Relaxed point defects in ZnBe3Te4 (I-42m)

Each is one defect in a periodic cell, named by the atoms that it adds and removes. Nearby atoms may have rearranged, and its site needn't be the most stable one. Unless it was free, the lattice is the bulk crystal's, which may come from another functional.

One Te vacancy (Be18Te23Zn6, charge +2), loosely relaxed in r2SCAN:
47
Lattice="2.8881 -8.6643 -5.7599 2.8881 8.6643 -5.7599 8.6643 -2.8881 5.7599" pbc="T T T"
Be 5.799 -2.893 -8.68
Be 8.98 -0.365 -8.306
Be 5.413 3.198 -8.305
Te 4.387 -4.387 -7.288
Te 7.13 -1.38 -7.251
Te 4.402 1.342 -7.263
Be 6.09 -5.473 -6.097
Zn 2.899 -2.845 -5.761
Zn 8.672 -2.914 -5.735
Be 5.796 0.021 -5.741
Be 11.531 -0.021 -5.729
Zn 8.649 2.876 -5.724
Be 5.768 5.767 -5.732
Te 4.408 -1.352 -4.275
Te 7.161 1.36 -4.256
Te 4.41 4.396 -4.266
Te 7.114 -4.449 -4.235
Te 12.921 -4.403 -4.24
Te 10.167 -1.376 -4.249
Be 8.696 -5.81 -2.905
Be 5.754 -2.86 -2.907
Be 11.521 -2.884 -2.89
Be 2.883 0.022 -2.924
Be 8.661 -0.003 -2.867
Be 5.813 2.891 -2.907
Be 8.677 5.756 -2.884
Te 10.033 -9.981 -1.515
Te 7.294 -7.279 -1.486
Te 4.274 -4.253 -1.488
Te 10.02 -4.267 -1.512
Te 1.563 -1.518 -1.512
Te 7.286 -1.538 -1.513
Te 4.288 1.496 -1.53
Te 10.05 1.518 -1.501
Te 7.296 4.259 -1.494
Zn 11.27 5.499 -0.303
Be 8.657 -2.895 -0.019
Zn 5.828 0.009 -0.008
Zn 11.539 0.004 0.009
Be 8.669 2.875 -0.016
Te 10.025 -7.272 1.469
Te 7.292 -4.255 1.488
Te 4.295 -1.524 1.47
Te 10.032 -1.525 1.481
Te 7.309 1.515 1.482
Be 8.686 -0.008 2.83
Be 8.646 -5.762 2.867

One Te vacancy (Be18Te23Zn6, charge -2), relaxed in r2SCAN:
47
Lattice="2.8881 -8.6643 -5.7599 2.8881 8.6643 -5.7599 8.6643 -2.8881 5.7599" pbc="T T T"
Be 5.656 -2.852 -8.771
Be 8.263 0.24 -8.485
Be 6.028 2.454 -8.475
Te 4.373 -4.41 -7.408
Te 7.047 -1.435 -7.244
Te 4.343 1.253 -7.219
Be 5.685 -5.859 -5.993
Zn 8.632 -2.939 -5.772
Be 5.701 -0.106 -5.723
Zn 4.583 -6.975 -4.478
Te 7.076 -4.496 -4.359
Te 12.99 -4.286 -4.41
Te 4.333 -1.471 -4.267
Te 10.158 -1.422 -4.274
Te 7.145 1.315 -4.309
Te 4.377 4.41 -4.324
Be 8.597 -5.831 -2.951
Be 5.771 2.873 -2.974
Be 5.746 -2.987 -2.933
Be 11.547 -3.02 -2.948
Be 2.821 -0.087 -2.891
Be 8.644 -0.046 -2.896
Te 4.264 1.506 -1.639
Te 7.267 4.257 -1.562
Te 10.086 -10.092 -1.48
Te 7.24 -7.33 -1.516
Te 4.252 -4.34 -1.506
Te 9.981 -4.338 -1.531
Te 7.231 -1.572 -1.524
Te 1.441 -1.468 -1.46
Te 10.023 1.502 -1.535
Be 8.697 -8.749 -0.057
Zn 11.516 -5.902 -0.051
Be 2.832 -2.852 -0.085
Zn 5.811 -5.781 0.011
Be 8.626 -2.942 -0.04
Zn 5.687 -0.003 -0.043
Zn 11.513 -0.02 -0.016
Be 8.688 2.944 -0.011
Te 9.992 -1.557 1.45
Te 7.256 1.513 1.411
Te 10.136 -7.481 1.499
Te 7.284 -4.268 1.513
Te 4.09 -1.402 1.478
Be 8.564 -0.04 2.837
Be 8.767 -5.809 2.89
Be 5.742 -2.775 2.89

One Te vacancy (Be18Te23Zn6, charge +1, atomic moments summing to 0.3 μB), loosely relaxed in r2SCAN:
47
Lattice="2.8881 -8.6643 -5.7599 2.8881 8.6643 -5.7599 8.6643 -2.8881 5.7599" pbc="T T T"
Be 5.764 -2.889 -8.684
Be 8.869 -0.283 -8.437
Be 5.485 3.091 -8.429
Te 4.375 -4.407 -7.294
Te 7.124 -1.389 -7.266
Te 4.388 1.335 -7.267
Be 5.923 -5.634 -5.995
Be 5.787 0.007 -5.755
Be 11.535 -0.034 -5.772
Zn 8.66 2.875 -5.75
Be 5.76 5.774 -5.775
Zn 8.65 -2.927 -5.746
Zn 3.057 -8.503 -5.631
Te 7.085 -4.472 -4.261
Te 12.984 -4.353 -4.299
Te 4.394 -1.367 -4.285
Te 10.161 -1.388 -4.267
Te 7.155 1.368 -4.265
Te 4.408 4.404 -4.272
Be 8.674 -5.807 -2.915
Be 5.748 -2.885 -2.914
Be 11.543 -2.915 -2.92
Be 2.868 -0.017 -2.901
Be 8.663 -0.007 -2.882
Be 5.791 2.891 -2.898
Be 8.694 5.768 -2.857
Te 10.078 -10.036 -1.464
Te 7.275 -7.299 -1.522
Te 4.255 -4.285 -1.518
Te 10.015 -4.267 -1.528
Te 1.508 -1.48 -1.466
Te 7.284 -1.542 -1.521
Te 4.27 1.486 -1.527
Te 10.041 1.519 -1.502
Te 7.295 4.256 -1.499
Zn 11.553 -5.757 -0.023
Be 8.654 -2.901 -0.02
Zn 5.815 0.007 -0.01
Zn 11.539 -0.002 0.01
Be 8.693 2.907 -0.012
Te 10.016 -7.28 1.459
Te 7.288 -4.261 1.494
Te 4.288 -1.536 1.464
Te 10.026 -1.532 1.484
Te 7.312 1.523 1.475
Be 8.654 -5.749 2.893
Be 8.648 -0.022 2.851

One Te vacancy (Be18Te23Zn6, charge -3, atomic moments summing to 0.5 μB), relaxed in r2SCAN:
47
Lattice="2.8881 -8.6643 -5.7599 2.8881 8.6643 -5.7599 8.6643 -2.8881 5.7599" pbc="T T T"
Be 5.661 -2.862 -8.742
Be 8.463 0.078 -8.674
Be 5.874 2.675 -8.678
Te 4.381 -4.43 -7.366
Te 7.099 -1.434 -7.281
Te 4.36 1.314 -7.272
Be 5.615 -5.926 -5.873
Zn 8.592 -2.948 -5.754
Be 5.732 -0.073 -5.799
Te 12.982 -4.303 -4.396
Zn 4.561 -7.011 -4.262
Te 7.066 -4.511 -4.329
Te 4.359 -1.439 -4.3
Te 10.155 -1.41 -4.287
Te 7.145 1.334 -4.327
Te 4.366 4.389 -4.319
Be 11.557 -2.984 -2.952
Be 5.756 2.859 -2.951
Be 8.591 -5.833 -2.921
Be 5.742 -2.974 -2.929
Be 2.833 -0.092 -2.881
Be 8.648 -0.03 -2.911
Te 4.238 1.505 -1.596
Te 7.253 -7.366 -1.528
Te 4.227 -4.319 -1.525
Te 9.994 -4.315 -1.534
Te 7.243 -1.555 -1.529
Te 10.014 1.511 -1.529
Te 7.264 4.242 -1.537
Te 10.101 -10.106 -1.449
Te 1.447 -1.462 -1.445
Be 8.696 -8.72 -0.064
Zn 11.521 -5.889 -0.051
Zn 5.798 -5.795 -0.052
Be 2.852 -2.871 -0.079
Be 8.625 -2.939 -0.035
Zn 11.509 -0.054 -0.034
Zn 5.687 -0.007 -0.03
Be 8.676 2.929 0.01
Te 7.253 1.504 1.441
Te 10.045 -7.375 1.497
Te 7.267 -4.28 1.495
Te 9.985 -1.561 1.467
Te 4.189 -1.512 1.486
Be 8.742 -5.772 2.88
Be 5.773 -2.813 2.895
Be 8.566 -0.046 2.871

One Zn vacancy (Be18Te24Zn5, charge -1, atomic moments summing to 0.7 μB), relaxed in r2SCAN:
47
Lattice="2.8881 -8.6643 -5.7599 2.8881 8.6643 -5.7599 8.6643 -2.8881 5.7599" pbc="T T T"
Be 5.705 -2.846 -8.675
Te 4.409 -4.408 -7.262
Te 7.142 -1.375 -7.264
Te 4.41 1.363 -7.268
Zn 2.891 -2.911 -5.763
Zn 8.66 -2.886 -5.753
Be 5.771 -0.008 -5.764
Be 11.595 -0.042 -5.752
Zn 2.897 2.881 -5.77
Be 5.73 -5.817 -5.709
Te 4.33 -7.223 -4.354
Te 13.003 -4.327 -4.356
Te 7.145 -4.413 -4.26
Te 4.4 -1.377 -4.261
Te 10.191 -1.381 -4.253
Te 7.148 1.369 -4.263
Te 4.393 4.415 -4.261
Be 5.722 -8.614 -2.919
Be 2.951 -5.829 -2.918
Be 8.669 -5.782 -2.871
Be 11.608 -2.956 -2.921
Be 5.779 -2.889 -2.878
Be 8.681 0.005 -2.874
Be 5.769 2.897 -2.874
Be 2.856 -0.03 -2.85
Te 10.082 -10.075 -1.481
Te 7.307 -7.32 -1.508
Te 10.049 -4.263 -1.501
Te 4.246 -4.247 -1.508
Te 1.471 -1.473 -1.475
Te 7.294 -1.509 -1.495
Te 4.256 1.519 -1.496
Te 10.045 1.527 -1.495
Te 7.291 4.258 -1.49
Zn 5.78 -5.777 -0.011
Be 8.67 -2.897 -0.005
Be 2.852 -2.849 0.001
Zn 5.77 0.014 0.018
Be 8.707 2.922 0.059
Te 10.056 -7.306 1.508
Te 7.294 -4.262 1.487
Te 4.255 -1.506 1.507
Te 10.04 -1.52 1.487
Te 7.298 1.52 1.504
Be 8.704 -5.755 2.9
Be 5.799 -2.865 2.909
Be 8.646 -0.027 2.907

One Be vacancy (Be17Te24Zn6, charge -2), relaxed in r2SCAN:
47
Lattice="2.8881 -8.6643 -5.7599 2.8881 8.6643 -5.7599 8.6643 -2.8881 5.7599" pbc="T T T"
Be 5.776 -2.902 -8.644
Te 7.145 -1.37 -7.267
Te 4.417 1.343 -7.278
Te 4.405 -4.413 -7.242
Be 5.705 -0.011 -5.78
Zn 2.928 2.818 -5.81
Zn 2.962 -8.633 -5.724
Be 5.772 -5.839 -5.744
Zn 8.658 -2.875 -5.749
Te 4.423 -7.135 -4.253
Te 7.145 -4.399 -4.263
Te 12.928 -4.4 -4.263
Te 4.395 -1.401 -4.253
Te 10.182 -1.365 -4.256
Te 7.16 1.37 -4.294
Te 4.406 4.397 -4.283
Be 5.764 -8.639 -2.949
Be 8.633 -5.774 -2.865
Be 2.891 -0.019 -2.881
Be 8.671 0.02 -2.885
Be 5.795 2.882 -2.913
Be 5.751 -2.9 -2.817
Be 11.564 -2.882 -2.822
Te 10.035 -10.018 -1.466
Te 7.257 -7.292 -1.508
Te 10.018 -4.266 -1.499
Te 4.244 -4.243 -1.52
Te 1.517 -1.526 -1.503
Te 7.316 -1.504 -1.496
Te 4.282 1.524 -1.52
Te 10.05 1.528 -1.498
Te 7.299 4.26 -1.495
Be 8.653 -8.59 0.016
Zn 11.48 -5.824 0.046
Zn 5.74 -5.702 -0.049
Be 2.949 -2.897 -0.029
Be 8.662 -2.891 0.008
Zn 5.777 -0.003 -0.003
Be 8.677 2.883 0.001
Te 10.007 -7.307 1.52
Te 7.275 -4.24 1.51
Te 4.277 -1.513 1.506
Te 10.035 -1.51 1.51
Te 7.286 1.523 1.509
Be 8.682 -5.782 2.813
Be 5.79 -2.862 2.888
Be 8.663 -0.003 2.898

One Be vacancy (Be17Te24Zn6, charge -1, atomic moments summing to 0.7 μB), relaxed in r2SCAN:
47
Lattice="2.8881 -8.6643 -5.7599 2.8881 8.6643 -5.7599 8.6643 -2.8881 5.7599" pbc="T T T"
Be 5.779 -2.902 -8.65
Te 4.404 -4.405 -7.254
Te 7.142 -1.372 -7.269
Te 4.426 1.361 -7.321
Be 5.778 -5.813 -5.754
Be 5.708 0.005 -5.78
Zn 2.939 2.809 -5.804
Zn 2.935 -8.645 -5.731
Zn 8.653 -2.884 -5.749
Te 4.437 -7.151 -4.287
Te 7.143 -4.399 -4.259
Te 12.927 -4.406 -4.266
Te 4.406 -1.379 -4.255
Te 10.172 -1.375 -4.258
Te 7.148 1.369 -4.288
Te 4.412 4.396 -4.287
Be 5.761 -8.64 -2.897
Be 8.643 -5.775 -2.866
Be 2.889 -0.009 -2.878
Be 8.67 0.017 -2.882
Be 5.785 2.886 -2.904
Be 5.758 -2.893 -2.816
Be 11.565 -2.891 -2.821
Te 10.034 -10.029 -1.484
Te 7.264 -7.277 -1.495
Te 10.018 -4.268 -1.493
Te 4.235 -4.244 -1.55
Te 1.529 -1.524 -1.497
Te 7.311 -1.5 -1.498
Te 4.282 1.516 -1.515
Te 10.048 1.516 -1.489
Te 7.291 4.259 -1.499
Be 8.651 -8.631 0.022
Zn 11.52 -5.798 0.039
Zn 5.722 -5.702 -0.034
Be 2.948 -2.903 -0.012
Be 8.663 -2.89 0.015
Zn 5.779 0.001 0.003
Be 8.671 2.886 0.006
Te 10.003 -7.282 1.481
Te 7.285 -4.255 1.503
Te 4.268 -1.508 1.505
Te 10.036 -1.513 1.505
Te 7.29 1.524 1.506
Be 8.678 -5.789 2.872
Be 5.779 -2.876 2.896
Be 8.664 -0.002 2.891

One interstitial Te atom (Be18Te25Zn6, charge -2), loosely relaxed in r2SCAN:
49
Lattice="2.8881 -8.6643 -5.7599 2.8881 8.6643 -5.7599 8.6643 -2.8881 5.7599" pbc="T T T"
Be 5.783 -2.939 -8.688
Be 8.651 -0.041 -8.635
Te 4.489 -4.485 -7.311
Te 7.112 -1.399 -7.281
Te 4.352 1.403 -7.304
Zn 8.651 -2.989 -5.837
Be 5.702 -0.001 -5.807
Be 5.772 -5.818 -5.744
Be 5.782 5.67 -5.695
Zn 8.557 2.942 -5.642
Te 10.185 -1.441 -4.397
Te 4.388 -7.223 -4.289
Te 6.998 -4.3 -4.255
Te 4.428 -1.448 -4.3
Te 7.036 1.346 -4.295
Te 12.878 -4.406 -4.222
Te 4.414 4.319 -4.249
Te 9.553 -6.803 -3.866
Be 8.716 0.02 -3.072
Be 2.899 -5.797 -2.936
Be 11.52 -2.867 -2.912
Be 5.763 -2.822 -2.877
Be 8.687 5.703 -2.866
Be 5.726 2.797 -2.838
Be 3.053 -0.304 -2.671
Be 8.21 -5.498 -2.6
Te 10.218 1.668 -2.197
Te 10.096 -10.044 -1.61
Te 4.251 -4.262 -1.524
Te 9.974 -4.168 -1.48
Te 7.314 -1.433 -1.534
Te 7.309 4.122 -1.475
Te 7.113 -7.292 -1.351
Te 1.524 -1.687 -1.432
Te 4.275 1.427 -1.42
Zn 11.494 0.253 -0.286
Zn 11.62 -5.777 -0.194
Be 8.699 -8.693 -0.099
Zn 11.497 5.698 -0.064
Be 8.757 -2.738 0.025
Zn 5.864 0.088 0.163
Be 8.3 2.87 0.443
Te 9.172 0.691 0.628
Te 10.189 -7.326 1.287
Te 7.325 -4.149 1.372
Te 4.28 -1.57 1.523
Te 10.382 -1.978 1.688
Be 8.871 -5.686 2.497
Be 9.045 -0.29 2.768

One interstitial Te atom (Be18Te25Zn6, charge -1, atomic moments summing to 0.6 μB), loosely relaxed in r2SCAN:
49
Lattice="2.8881 -8.6643 -5.7599 2.8881 8.6643 -5.7599 8.6643 -2.8881 5.7599" pbc="T T T"
Be 5.784 -2.935 -8.669
Be 8.657 -0.031 -8.642
Be 5.774 2.865 -8.65
Te 7.136 -1.4 -7.277
Te 4.353 1.379 -7.273
Te 4.505 -4.463 -7.221
Zn 8.669 -2.958 -5.797
Zn 2.938 -2.922 -5.85
Be 5.738 -0.009 -5.809
Be 5.817 -5.8 -5.707
Zn 8.603 2.881 -5.708
Be 5.752 5.691 -5.721
Te 9.364 -6.507 -4.463
Te 4.411 -7.181 -4.261
Te 12.926 -4.429 -4.28
Te 4.445 -1.442 -4.3
Te 10.189 -1.41 -4.326
Te 7.084 1.345 -4.29
Te 4.377 4.337 -4.269
Te 7.015 -4.273 -4.188
Be 8.693 0.023 -2.979
Be 11.553 -2.902 -2.927
Be 5.743 2.846 -2.894
Be 5.734 -2.814 -2.831
Be 3.043 -0.259 -2.762
Be 8.362 -5.586 -2.614
Te 10.188 1.636 -1.891
Te 10.072 -10.053 -1.558
Te 7.329 4.261 -1.606
Te 4.246 -4.27 -1.492
Te 10.045 -4.245 -1.495
Te 1.528 -1.617 -1.458
Te 7.32 -1.474 -1.51
Te 4.218 1.464 -1.536
Te 7.207 -7.327 -1.412
Be 8.794 2.866 -0.147
Be 8.697 -8.696 -0.042
Be 8.719 -2.87 -0.02
Zn 5.753 0.018 0.015
Zn 11.375 0.03 -0.013
Zn 11.548 5.743 -0.013
Te 8.864 0.693 0.952
Te 10.126 -7.324 1.387
Te 7.307 -4.217 1.393
Te 4.255 -1.53 1.479
Te 10.305 -1.952 1.601
Be 8.797 -5.709 2.643
Be 5.799 -2.888 2.801
Be 9.052 -0.351 3.008

One interstitial Be atom (Be19Te24Zn6, charge +2), relaxed in r2SCAN:
49
Lattice="2.8881 -8.6643 -5.7599 2.8881 8.6643 -5.7599 8.6643 -2.8881 5.7599" pbc="T T T"
Be 5.782 -2.895 -8.65
Be 8.584 0.003 -8.631
Be 5.743 2.87 -8.646
Te 7.132 -1.376 -7.258
Te 4.401 1.367 -7.259
Te 4.419 -4.39 -7.244
Be 5.7 5.69 -5.879
Be 5.786 -5.764 -5.766
Zn 2.895 -2.873 -5.752
Zn 8.661 -2.875 -5.761
Be 5.761 -0.003 -5.776
Zn 2.894 2.889 -5.774
Be 11.543 -0.002 -5.688
Zn 2.993 8.533 -5.651
Zn 8.543 3.005 -5.649
Te 4.397 -7.126 -4.273
Te 7.152 -4.394 -4.267
Te 12.895 -4.421 -4.258
Te 4.407 -1.362 -4.264
Te 10.166 -1.378 -4.254
Te 7.145 1.351 -4.27
Te 4.414 4.411 -4.275
Be 8.664 -8.663 -3.02
Be 8.662 -5.685 -2.861
Be 5.784 -2.868 -2.903
Be 11.546 -2.871 -2.878
Be 2.906 0.012 -2.899
Be 8.663 0.001 -2.886
Be 5.782 2.88 -2.907
Be 11.546 2.866 -2.898
Be 8.667 5.71 -2.873
Te 10.04 -10.035 -1.481
Te 7.287 -7.29 -1.487
Te 4.262 -4.259 -1.547
Te 10.05 -4.236 -1.484
Te 1.519 -1.519 -1.541
Te 7.308 -1.528 -1.502
Te 4.252 1.541 -1.506
Te 10.041 1.508 -1.516
Te 7.272 4.255 -1.505
Zn 5.787 0.016 -0.104
Be 8.735 2.948 -0.114
Be 8.678 -2.874 -0.004
Te 10.045 -7.286 1.494
Te 7.315 -4.252 1.493
Te 4.258 -1.514 1.505
Te 10.05 -1.508 1.493
Te 7.299 1.529 1.526
Be 8.753 0.001 2.894

Te in place of one Be atom (Be17Te25Zn6, charge +2), loosely relaxed in r2SCAN:
48
Lattice="2.8881 -8.6643 -5.7599 2.8881 8.6643 -5.7599 8.6643 -2.8881 5.7599" pbc="T T T"
Be 5.773 -2.894 -8.642
Be 8.695 -0.08 -8.607
Te 5.76 2.871 -8.637
Te 4.411 -4.42 -7.266
Te 7.134 -1.378 -7.262
Te 4.134 1.113 -7.005
Zn 2.97 -2.81 -5.851
Be 5.863 -5.74 -5.843
Zn 8.666 -2.892 -5.776
Be 11.461 -0.037 -5.838
Be 5.818 -0.081 -5.695
Zn 8.754 2.814 -5.654
Be 5.738 5.844 -5.689
Te 4.648 -7.403 -4.513
Te 7.153 -4.406 -4.269
Te 12.92 -4.421 -4.263
Te 10.169 -1.362 -4.273
Te 7.152 1.359 -4.26
Te 4.413 4.414 -4.256
Te 4.409 -1.402 -4.211
Be 11.47 -2.956 -2.956
Be 8.644 -5.797 -2.911
Be 5.886 -2.834 -2.902
Be 2.89 0.014 -2.873
Be 8.685 0.012 -2.885
Be 5.806 2.901 -2.9
Be 11.493 2.954 -2.84
Be 8.646 5.768 -2.841
Te 10.017 -10.02 -1.492
Te 7.243 -7.293 -1.543
Te 9.988 -4.267 -1.521
Te 1.534 -1.544 -1.524
Te 7.342 -1.483 -1.477
Te 4.307 1.517 -1.541
Te 10.032 1.532 -1.502
Te 7.289 4.25 -1.488
Te 4.504 -4.034 -1.253
Zn 11.47 5.695 -0.087
Be 8.672 -2.879 0.009
Zn 5.794 0.018 0.003
Be 8.649 2.88 0
Zn 11.456 0.081 0.096
Te 9.793 -7.03 1.248
Te 7.287 -4.212 1.53
Te 4.301 -1.516 1.516
Te 10.011 -1.518 1.539
Te 7.29 1.518 1.508
Be 8.64 0.003 2.889

Te in place of one Be atom (Be17Te25Zn6, charge +1, atomic moments summing to 0.6 μB), relaxed in r2SCAN:
48
Lattice="2.8881 -8.6643 -5.7599 2.8881 8.6643 -5.7599 8.6643 -2.8881 5.7599" pbc="T T T"
Te 5.451 2.54 -8.953
Be 5.788 -2.88 -8.629
Be 8.739 -0.101 -8.621
Te 4.421 -4.411 -7.255
Te 7.153 -1.365 -7.25
Te 4.089 1.094 -6.901
Be 5.905 -5.737 -5.855
Zn 2.964 -2.802 -5.84
Be 11.463 0.024 -5.822
Zn 8.684 -2.868 -5.742
Be 5.834 -0.075 -5.665
Zn 8.707 2.872 -5.727
Te 4.78 -7.439 -4.545
Te 7.165 -4.395 -4.265
Te 7.187 1.372 -4.258
Te 12.935 -4.388 -4.239
Te 4.425 -1.41 -4.207
Te 10.2 -1.342 -4.243
Te 4.436 4.436 -4.246
Be 8.634 -5.81 -2.909
Be 11.461 -2.96 -2.883
Be 5.845 -2.877 -2.855
Be 2.901 0.013 -2.876
Be 8.693 0.021 -2.864
Be 5.836 2.91 -2.907
Be 11.468 3.001 -2.836
Be 8.669 5.795 -2.833
Te 4.341 1.528 -1.56
Te 7.237 -7.295 -1.548
Te 9.961 -4.287 -1.515
Te 1.543 -1.542 -1.531
Te 7.333 -1.484 -1.486
Te 10.039 1.553 -1.477
Te 7.301 4.278 -1.474
Te 10.034 -10.005 -1.445
Te 4.405 -4.137 -1.37
Zn 11.544 5.714 -0.059
Be 2.902 -2.857 0.018
Be 8.656 -2.872 0.012
Zn 5.802 0.014 0.002
Be 8.66 2.909 0.02
Zn 11.453 0.107 0.143
Te 9.736 -6.935 1.244
Te 7.256 -4.197 1.517
Te 4.325 -1.54 1.504
Te 7.302 1.523 1.51
Te 9.995 -1.513 1.557
Be 8.637 0.009 2.913

Zn in place of one Te atom (Be18Te23Zn7, charge +2), relaxed in r2SCAN:
48
Lattice="2.8881 -8.6643 -5.7599 2.8881 8.6643 -5.7599 8.6643 -2.8881 5.7599" pbc="T T T"
Be 5.799 -2.901 -8.663
Be 8.871 -0.256 -8.428
Be 5.518 3.088 -8.433
Te 4.375 -4.4 -7.274
Te 7.124 -1.371 -7.259
Te 4.397 1.349 -7.265
Be 5.973 -5.587 -6.002
Zn 8.674 -2.91 -5.76
Be 5.784 0.02 -5.743
Be 11.53 -0.024 -5.74
Zn 8.652 2.877 -5.725
Be 5.764 5.772 -5.739
Te 4.398 -1.361 -4.283
Te 10.161 -1.379 -4.259
Te 7.153 1.367 -4.254
Te 4.415 4.397 -4.265
Te 7.108 -4.446 -4.25
Te 12.939 -4.399 -4.24
Zn 4.435 -7.115 -4.129
Be 8.688 -5.8 -2.906
Be 5.752 -2.868 -2.907
Be 11.527 -2.887 -2.895
Be 2.885 0.013 -2.918
Be 8.658 -0.002 -2.874
Be 5.798 2.893 -2.896
Be 11.531 2.911 -2.87
Be 8.688 5.76 -2.859
Te 10.05 -9.981 -1.5
Te 7.278 -7.282 -1.507
Te 4.267 -4.276 -1.508
Te 10.018 -4.26 -1.521
Te 1.554 -1.502 -1.492
Te 7.288 -1.539 -1.517
Te 4.276 1.488 -1.514
Te 10.047 1.52 -1.507
Te 7.298 4.258 -1.5
Zn 11.411 5.65 -0.148
Zn 11.551 -5.738 -0.019
Be 8.657 -2.894 -0.021
Zn 5.833 0.007 -0.014
Zn 11.54 0.02 0.009
Be 8.68 2.886 -0.024
Te 10.031 -7.276 1.459
Te 7.291 -4.253 1.488
Te 4.29 -1.517 1.466
Te 10.04 -1.523 1.47
Te 7.316 1.527 1.481
Be 8.684 -0.006 2.83

Zn in place of one Te atom (Be18Te23Zn7, charge -4), relaxed in r2SCAN:
48
Lattice="2.8881 -8.6643 -5.7599 2.8881 8.6643 -5.7599 8.6643 -2.8881 5.7599" pbc="T T T"
Be 5.687 -2.87 -8.665
Te 4.37 -4.441 -7.296
Te 7.156 -1.415 -7.269
Te 4.415 1.367 -7.281
Be 5.783 -0.035 -5.82
Be 5.527 -6.011 -5.695
Zn 8.603 -2.914 -5.655
Zn 3.47 -8.021 -5.242
Te 7.067 -4.506 -4.295
Te 12.931 -4.361 -4.335
Te 4.399 -1.391 -4.295
Te 10.229 -1.347 -4.262
Te 7.166 1.361 -4.3
Te 4.371 4.403 -4.277
Zn 4.784 -6.836 -3.814
Be 5.708 -8.596 -2.968
Be 3.012 -5.869 -3.014
Be 8.585 -5.818 -2.88
Be 5.747 -2.959 -2.902
Be 11.582 -2.926 -2.912
Be 2.861 -0.069 -2.866
Be 8.68 -0.005 -2.898
Be 5.755 2.864 -2.908
Te 10.069 -10.09 -1.474
Te 7.328 -7.374 -1.457
Te 10.015 -4.276 -1.523
Te 4.213 -4.243 -1.471
Te 1.466 -1.476 -1.453
Te 7.263 -1.529 -1.522
Te 4.229 1.506 -1.542
Te 10.026 1.526 -1.493
Te 7.259 4.257 -1.5
Zn 5.802 -5.78 -0.085
Be 8.765 -8.654 0
Zn 11.534 -5.833 -0.016
Be 8.641 -2.912 -0.021
Be 2.88 -2.847 -0.014
Zn 11.55 -0.059 -0.023
Zn 5.678 -0.023 0.003
Be 8.634 2.909 0.035
Te 10.06 -7.289 1.546
Te 7.283 -4.267 1.494
Te 4.239 -1.54 1.535
Te 9.999 -1.54 1.488
Te 7.235 1.5 1.468
Be 8.725 -5.753 2.88
Be 5.773 -2.853 2.886
Be 8.58 -0.023 2.885

Zn in place of one Te atom (Be18Te23Zn7, charge -3, atomic moments summing to 0.5 μB), relaxed in r2SCAN:
48
Lattice="2.8881 -8.6643 -5.7599 2.8881 8.6643 -5.7599 8.6643 -2.8881 5.7599" pbc="T T T"
Be 5.708 -2.844 -8.656
Te 4.359 -4.429 -7.305
Te 4.411 1.38 -7.259
Te 7.165 -1.407 -7.245
Be 5.784 -0.026 -5.802
Zn 2.894 2.851 -5.76
Zn 3.689 -7.881 -5.715
Be 5.391 -6.135 -5.738
Zn 8.54 -2.974 -5.645
Te 6.978 -4.593 -4.277
Te 13.017 -4.295 -4.34
Te 4.4 -1.412 -4.313
Te 7.155 1.363 -4.27
Te 4.38 4.41 -4.25
Te 10.181 -1.391 -4.248
Zn 4.588 -6.989 -3.744
Be 5.778 -8.636 -2.916
Be 2.956 -5.768 -2.932
Be 8.588 -5.82 -2.876
Be 5.739 -2.967 -2.898
Be 11.602 -2.92 -2.911
Be 2.888 -0.073 -2.905
Be 8.677 -0.007 -2.879
Be 5.766 2.876 -2.879
Te 10.069 -10.047 -1.478
Te 10.016 -4.272 -1.534
Te 1.51 -1.496 -1.478
Te 7.276 -1.55 -1.525
Te 4.225 1.49 -1.547
Te 10.036 1.527 -1.478
Te 7.271 4.264 -1.473
Te 7.324 -7.359 -1.435
Te 4.222 -4.231 -1.437
Be 8.721 -8.678 0.03
Zn 5.788 -5.787 -0.042
Zn 11.512 -5.834 -0.028
Be 8.651 -2.915 -0.018
Be 2.889 -2.846 0.027
Zn 5.722 -0.015 -0.026
Be 8.69 2.948 0.048
Te 10.034 -7.285 1.546
Te 7.28 -4.266 1.507
Te 4.278 -1.521 1.536
Te 10.008 -1.533 1.487
Te 7.253 1.531 1.456
Be 8.694 -5.757 2.887
Be 5.782 -2.862 2.905
Be 8.586 0.01 2.855

Be in place of one Te atom (Be19Te23Zn6, charge +2), relaxed in r2SCAN:
48
Lattice="2.8881 -8.6643 -5.7599 2.8881 8.6643 -5.7599 8.6643 -2.8881 5.7599" pbc="T T T"
Be 6.077 0.291 -8.954
Be 5.754 -2.918 -8.697
Be 8.714 -0.131 -8.641
Be 5.607 2.997 -8.589
Te 4.376 -4.399 -7.31
Te 7.119 -1.366 -7.28
Te 4.414 1.324 -7.299
Be 6.051 -5.515 -6.106
Zn 8.769 -2.988 -5.697
Be 5.778 0.004 -5.708
Zn 3.252 -8.333 -5.484
Te 7.107 -4.433 -4.287
Te 12.969 -4.36 -4.279
Te 4.381 -1.364 -4.278
Te 10.181 -1.352 -4.297
Te 7.181 1.385 -4.298
Te 4.443 4.424 -4.298
Be 8.676 -5.81 -2.936
Be 5.751 -2.869 -2.924
Be 11.488 -2.934 -2.927
Be 2.875 0.009 -2.906
Be 8.651 -0.007 -2.907
Be 5.816 2.892 -2.938
Te 7.25 -7.306 -1.589
Te 4.258 -4.289 -1.57
Te 4.308 1.504 -1.558
Te 10.056 1.539 -1.564
Te 10.006 -4.28 -1.534
Te 7.286 -1.528 -1.539
Te 7.322 4.273 -1.547
Te 10.153 -10.029 -1.422
Te 1.53 -1.41 -1.425
Be 8.669 -8.662 -0.062
Be 2.912 -2.866 -0.054
Be 8.654 -2.892 -0.052
Be 8.679 2.88 -0.087
Zn 5.797 -5.767 -0.036
Zn 11.557 -5.747 -0.031
Zn 5.831 0.015 -0.02
Zn 11.458 0.13 0.072
Te 10.026 -7.259 1.449
Te 10.046 -1.53 1.444
Te 7.299 -4.238 1.466
Te 4.3 -1.51 1.46
Te 7.339 1.541 1.46
Be 8.666 -0.026 2.831
Be 8.688 -5.683 2.897
Be 5.86 -2.856 2.908
